Relaxed structures from a DFT study of GaMe3 adsorbed on bare Cu2O(111)

They can include metastable forms and reference structures, such as a clean host or a free molecule. Learned potentials proposed many of the starting structures, and made any amorphous part.

A slab (C3Cu64GaH9O32), relaxed in r2SCAN+rVV10 with the first 48 atoms held:
109
Lattice="11.9648 0 0 -5.9824 10.3618 0 0 0 30" pbc="T T F"
O 3.5 1.739 5
O 9.482 1.739 5
O 0.509 6.92 5
O 6.491 6.92 5
Cu -1.04 2.603 5.627
Cu 4.942 2.603 5.627
Cu -4.031 7.784 5.627
Cu 1.951 7.784 5.627
Cu 3.378 0.077 5.687
Cu 9.361 0.077 5.687
Cu 2.124 2.662 5.716
Cu 8.107 2.662 5.716
Cu 0.387 5.258 5.687
Cu 6.369 5.258 5.687
Cu -0.867 7.843 5.716
Cu 5.116 7.843 5.716
O 0.505 3.472 6.111
O 6.487 3.472 6.111
O -2.486 8.653 6.111
O 3.496 8.653 6.111
Cu -2.011 4.684 6.224
Cu 3.971 4.684 6.224
Cu -5.002 9.865 6.224
Cu 0.98 9.865 6.224
O -0.15 0.395 7.472
O 5.833 0.395 7.472
O -3.141 5.576 7.472
O 2.841 5.576 7.472
Cu 0.05 3.676 7.914
Cu 6.032 3.676 7.914
Cu -2.941 8.857 7.914
Cu 3.041 8.857 7.914
Cu 1.334 1.229 8.211
Cu 4.325 1.218 8.158
Cu 7.316 1.229 8.211
Cu 10.307 1.218 8.158
Cu -1.658 6.41 8.211
Cu 1.334 6.399 8.158
Cu 4.325 6.41 8.211
Cu 7.316 6.399 8.158
Cu 2.772 3.872 8.253
Cu 8.754 3.872 8.253
Cu -0.219 9.053 8.253
Cu 5.763 9.053 8.253
O 2.842 2.11 8.836
O 8.824 2.11 8.836
O -0.149 7.291 8.836
O 5.833 7.291 8.836
O 5.73 3.922 9.734
O -3.259 9.108 9.732
O -0.237 3.686 9.752
O 2.768 8.848 9.755
Cu -1.701 4.677 10.314
Cu 7.246 4.814 10.33
Cu 1.303 9.845 10.3
Cu -1.723 9.958 10.342
Cu -0.281 1.95 10.438
Cu 5.777 2.192 10.406
Cu -3.201 7.387 10.406
Cu 1.253 4.542 10.491
Cu 4.231 4.689 10.526
Cu 2.75 7.147 10.518
Cu 4.234 9.695 10.528
Cu -4.781 9.862 10.489
Cu 8.694 1.802 10.643
Cu 2.943 2.065 10.655
Cu -0.247 7.06 10.652
Cu 5.816 7.267 10.67
O 5.811 0.428 10.943
O -3.162 5.633 10.954
O 11.648 0.271 11.252
O 2.696 5.44 11.27
Cu 1.2 2.709 12.437
Cu -0.093 9.638 12.445
O 8.539 1.461 12.461
O 2.969 2.023 12.488
Cu 8.75 4.489 12.452
O -0.401 6.726 12.466
O 5.88 7.25 12.508
Cu -0.546 4.918 12.744
Cu 3.034 0.196 12.775
Cu 4.526 2.978 12.754
Cu 6.018 5.437 12.825
Cu 10.038 2.436 12.868
Cu 7.247 2.681 12.909
Cu -1.737 7.899 12.899
Cu 4.18 7.872 12.853
Cu -4.543 8.193 12.853
Cu 2.453 10.034 12.905
Cu 0.366 0.215 13.023
Cu 1.137 7.606 12.978
Cu 2.413 5.017 13.071
O -0.36 3.211 13.393
O 5.966 3.773 13.504
O -3.046 8.927 13.547
O 2.622 8.383 13.61
H 2.625 3.675 14.423
H 1.386 0.814 14.502
H 1.442 5.14 14.624
H 11.487 0.684 14.679
C 0.487 1.022 15.13
C 1.892 4.212 15.065
Ga 0.258 3.02 15.299
H 2.441 4.545 15.946
H 0.62 0.407 16.021
H -1.421 4.758 16.126
H 9.851 3.136 16.251
C -1.204 3.722 16.398
H -0.96 3.7 17.462

A slab (C3Cu64GaH9O32), relaxed in r2SCAN+rVV10 with the first 48 atoms held:
109
Lattice="11.9648 0 0 -5.9824 10.3618 0 0 0 30" pbc="T T F"
O 3.5 1.739 5
O 9.482 1.739 5
O 0.509 6.92 5
O 6.491 6.92 5
Cu -1.04 2.603 5.627
Cu 4.942 2.603 5.627
Cu -4.031 7.784 5.627
Cu 1.951 7.784 5.627
Cu 3.378 0.077 5.687
Cu 9.361 0.077 5.687
Cu 2.124 2.662 5.716
Cu 8.107 2.662 5.716
Cu 0.387 5.258 5.687
Cu 6.369 5.258 5.687
Cu -0.867 7.843 5.716
Cu 5.116 7.843 5.716
O 0.505 3.472 6.111
O 6.487 3.472 6.111
O -2.486 8.653 6.111
O 3.496 8.653 6.111
Cu -2.011 4.684 6.224
Cu 3.971 4.684 6.224
Cu -5.002 9.865 6.224
Cu 0.98 9.865 6.224
O -0.15 0.395 7.472
O 5.833 0.395 7.472
O -3.141 5.576 7.472
O 2.841 5.576 7.472
Cu 0.05 3.676 7.914
Cu 6.032 3.676 7.914
Cu -2.941 8.857 7.914
Cu 3.041 8.857 7.914
Cu 1.334 1.229 8.211
Cu 4.325 1.218 8.158
Cu 7.316 1.229 8.211
Cu 10.307 1.218 8.158
Cu -1.658 6.41 8.211
Cu 1.334 6.399 8.158
Cu 4.325 6.41 8.211
Cu 7.316 6.399 8.158
Cu 2.772 3.872 8.253
Cu 8.754 3.872 8.253
Cu -0.219 9.053 8.253
Cu 5.763 9.053 8.253
O 2.842 2.11 8.836
O 8.824 2.11 8.836
O -0.149 7.291 8.836
O 5.833 7.291 8.836
O -0.357 3.871 9.723
O 6.002 4.053 9.748
O 2.718 9.021 9.748
O -3.118 8.811 9.781
Cu -4.639 9.787 10.219
Cu -0.281 2.121 10.336
Cu 4.341 4.705 10.271
Cu 2.715 7.258 10.33
Cu 1.218 9.993 10.29
Cu 5.864 2.323 10.402
Cu 1.199 4.67 10.366
Cu -1.891 4.841 10.4
Cu -1.7 9.872 10.359
Cu 4.25 9.853 10.394
Cu 7.599 4.902 10.528
Cu -3.072 6.976 10.477
Cu 8.71 2.041 10.648
Cu 6.107 7.426 10.65
Cu 2.95 2.304 10.672
Cu -0.141 7.295 10.663
O -0.172 0.35 10.889
O 2.76 5.499 10.93
O 5.697 0.567 10.96
Cu 1.018 0.715 12.301
Cu 3.916 6.079 12.323
Cu -2.975 5.459 12.418
O 8.652 1.943 12.478
O 3.129 2.591 12.507
Cu -0.214 5.431 12.462
O 0.02 7.276 12.497
O 6.378 7.802 12.453
Cu 10.254 2.864 12.571
Cu 0.361 10.196 12.598
Cu 1.386 3.12 12.793
Cu 7.365 3.242 12.751
Cu 4.637 3.614 12.823
Cu 4.658 8.324 12.844
Cu 8.787 0.157 12.868
Cu 6.285 6 12.864
Cu 1.611 8.108 12.901
Cu -1.335 8.439 12.93
Cu -4.077 8.761 12.889
Cu 3.267 0.823 13.008
O -0.265 3.756 13.287
O 6.142 4.335 13.505
O 3.106 8.876 13.552
O -2.605 9.505 13.63
O -2.397 5.445 14.261
H -3.536 7.052 14.927
Ga -0.985 4.326 15.059
C -3.235 6.047 15.249
H 9.141 2.57 15.328
H 0.217 6.558 15.345
H 7.833 5.443 15.421
H 1.361 5.219 15.505
H 10.724 1.858 15.675
C 10.104 2.747 15.815
C 0.357 5.561 15.77
H -2.69 6.157 16.194
H 9.926 2.863 16.886
H 0.312 5.641 16.857
